Relaxed structures from a DFT study of a free-standing (011) film of 8 cation layers cut from polar orthorhombic (Pca21) ZrO2; polar axis c, with 3 × (O replaced by NH) on each face per 38 Å² cell

They can include metastable forms, forms that only their symmetry keeps from distorting, and reference structures, such as a clean host or a free molecule. Many lattices were held, and may come from another functional. Learned potentials proposed many of the starting structures, and made any amorphous part.

A film (6 H, 6 N, 26 O and 16 Zr atoms), relaxed in r2SCAN+rVV10:
54
Lattice="5.2732 0 0 0 7.1749 0 0 0 30.5" pbc="T T F"
H 4.875 5.114 6.994
H 2.269 1.637 7.817
H 3.519 5.122 7.897
N 4.54 5.137 7.959
N 1.585 1.627 8.573
O 4.347 1.609 8.857
O 1.551 5.14 9.048
Zr 0.343 3.353 9.13
Zr 0.237 6.978 9.099
Zr 2.95 1.539 10.357
N 4.071 6.76 10.528
O 4.139 3.541 10.57
O 1.447 0.014 10.778
O 1.493 3.157 10.84
Zr 2.543 5.228 10.899
O 0.985 5.224 12.316
O 3.592 1.562 12.411
Zr 5.117 6.956 12.447
Zr 5.241 3.378 12.568
O 3.651 5.104 12.609
O 0.819 1.53 12.929
Zr 2.558 1.731 14.244
O 1.527 3.549 14.215
O 4.184 3.35 14.322
O 4.455 6.653 14.389
Zr 2.767 5.194 14.524
O 1.828 6.974 14.573
O 3.851 1.533 15.963
O 1.247 1.764 16.08
Zr 0.171 7.147 16.136
Zr 5.247 3.425 16.163
O 3.578 4.775 16.318
O 1.008 5.191 16.331
Zr 2.824 1.653 17.768
O 4.141 6.904 17.786
O 1.484 0.001 17.932
O 4.599 2.909 18.013
Zr 2.487 5.349 18.054
O 1.841 3.367 18.252
O 3.908 5.053 19.568
O 3.491 1.292 19.663
Zr 5.081 6.942 19.713
Zr 0.165 3.466 19.909
N 1.258 5.351 19.944
O 0.917 1.445 20.267
Zr 2.618 1.563 21.425
O 4.033 3.26 21.41
Zr 2.737 5.091 21.363
O 4.094 6.815 21.518
N 1.586 3.389 21.99
H 0.678 3.335 22.452
N 1.762 6.909 22.566
H 0.746 6.884 22.675
H 2.155 6.86 23.506

A film (6 H, 6 N, 26 O and 16 Zr atoms), relaxed in r2SCAN+rVV10:
54
Lattice="5.2732 0 0 0 7.1749 0 0 0 30.5" pbc="T T F"
H 4.869 5.11 7.004
H 3.502 1.652 7.885
H 3.502 5.124 7.884
N 4.521 5.141 7.964
N 4.251 1.625 8.574
O 1.497 1.628 8.815
O 1.54 5.145 9.025
Zr 0.335 3.346 9.132
Zr 0.21 6.993 9.078
Zr 2.933 1.548 10.357
N 4.099 6.807 10.515
O 4.216 3.467 10.591
O 1.474 7.15 10.788
O 1.57 3.237 10.856
Zr 2.501 5.254 10.898
O 3.584 1.533 12.413
O 1 5.241 12.369
Zr 5.12 6.975 12.446
Zr 5.267 3.392 12.574
O 3.663 5.111 12.576
O 0.832 1.541 12.898
Zr 2.567 1.722 14.24
O 1.541 3.537 14.222
O 4.195 3.355 14.309
O 4.44 6.671 14.378
Zr 2.765 5.197 14.491
O 1.816 6.975 14.566
O 3.844 1.542 15.96
O 1.236 1.76 16.076
Zr 0.164 7.146 16.13
Zr 5.243 3.427 16.163
O 3.566 4.781 16.295
O 0.993 5.195 16.325
Zr 2.813 1.655 17.762
O 4.133 6.906 17.778
O 1.477 0 17.926
O 4.582 2.92 18.008
Zr 2.483 5.349 18.038
O 1.826 3.37 18.235
O 3.9 5.057 19.559
O 3.485 1.294 19.655
Zr 5.074 6.943 19.704
Zr 0.158 3.47 19.902
N 1.251 5.352 19.935
O 0.912 1.449 20.256
Zr 2.611 1.567 21.416
O 4.027 3.264 21.401
Zr 2.73 5.095 21.353
O 4.089 6.817 21.509
N 1.58 3.393 21.982
H 0.672 3.339 22.445
N 1.756 6.914 22.556
H 0.739 6.888 22.667
H 2.151 6.863 23.496

A film (6 H, 6 N, 26 O and 16 Zr atoms), relaxed in r2SCAN+rVV10:
54
Lattice="5.2732 0 0 0 7.1749 0 0 0 30.5" pbc="T T F"
H 4.754 5.089 6.998
H 2.231 1.643 7.783
H 3.423 5.064 7.934
N 4.445 5.073 7.972
N 1.491 1.602 8.482
O 4.269 1.56 8.929
O 1.496 5.102 8.975
Zr 0.233 3.328 9.089
Zr 0.283 6.97 9.066
Zr 2.805 1.528 10.366
O 4.02 6.703 10.497
O 4.107 3.57 10.573
N 1.383 7.156 10.749
O 1.452 3.161 10.792
Zr 2.411 5.227 10.88
O 0.896 5.166 12.315
O 3.568 1.497 12.362
Zr 5.097 6.944 12.409
Zr 5.175 3.35 12.522
O 3.569 5.175 12.564
O 0.782 1.539 12.928
Zr 2.523 1.737 14.228
O 1.491 3.549 14.217
O 4.125 3.345 14.267
O 4.492 6.615 14.372
Zr 2.752 5.198 14.502
O 1.829 6.976 14.539
O 3.853 1.508 15.925
O 1.253 1.753 16.052
Zr 5.252 3.426 16.097
Zr 0.181 7.131 16.115
O 3.614 4.811 16.283
O 1.037 5.182 16.306
Zr 2.858 1.655 17.747
O 4.162 6.904 17.817
O 4.636 2.924 17.93
O 1.531 7.163 17.887
Zr 2.5 5.316 18.028
O 1.872 3.348 18.224
O 3.895 4.965 19.586
O 3.634 1.484 19.665
Zr 5.132 6.918 19.679
Zr 0.167 3.398 19.924
N 1.252 5.35 19.891
O 1.001 1.37 20.19
Zr 2.731 5.08 21.328
Zr 2.689 1.544 21.384
O 4.053 6.852 21.439
O 1.574 3.35 21.57
N 4.107 3.281 21.712
H 4.796 3.271 22.463
N 1.767 6.883 22.556
H 0.75 6.878 22.663
H 2.153 6.849 23.502

A film (6 H, 6 N, 26 O and 16 Zr atoms), relaxed in r2SCAN+rVV10:
54
Lattice="5.2732 0 0 0 7.1749 0 0 0 30.5" pbc="T T F"
H 4.966 5.125 7.011
H 2.352 1.616 7.839
H 3.608 5.127 7.912
N 4.628 5.141 7.976
N 1.658 1.615 8.585
O 4.426 1.6 8.886
Zr 0.423 3.349 9.144
O 1.644 5.135 9.063
Zr 0.323 6.97 9.124
Zr 3.023 1.534 10.374
O 4.212 3.559 10.573
N 4.168 6.75 10.568
O 1.569 3.161 10.841
O 1.55 7.156 10.791
Zr 2.63 5.203 10.909
O 3.646 1.627 12.402
O 1.079 5.191 12.363
Zr 5.21 6.94 12.473
Zr 0.011 3.345 12.606
O 3.751 5.087 12.649
O 0.894 1.525 12.864
Zr 2.599 1.589 14.237
O 1.596 3.461 14.24
O 4.248 6.935 14.317
O 4.226 3.299 14.378
O 1.634 6.889 14.446
Zr 2.715 5.166 14.456
O 3.715 1.504 16.068
O 1.106 1.637 16.063
Zr 0.036 7.016 16.116
Zr 5.262 3.372 16.197
O 1.052 5.15 16.247
O 3.698 5.088 16.219
Zr 2.717 1.621 17.817
O 4.113 6.939 17.926
O 1.483 7.074 17.885
O 4.399 3.119 17.96
Zr 2.485 5.27 17.994
O 1.686 3.352 18.078
O 3.63 1.608 19.708
O 3.785 4.987 19.655
Zr 5.084 6.911 19.727
N 1.156 5.316 19.899
Zr 0.021 3.393 19.965
O 0.997 1.395 20.101
Zr 2.619 1.579 21.401
Zr 2.602 5.097 21.352
O 3.948 6.902 21.457
O 1.464 3.346 21.599
N 4.008 3.311 21.775
H 4.697 3.324 22.525
N 1.643 6.919 22.548
H 0.628 6.923 22.672
H 2.041 6.891 23.489
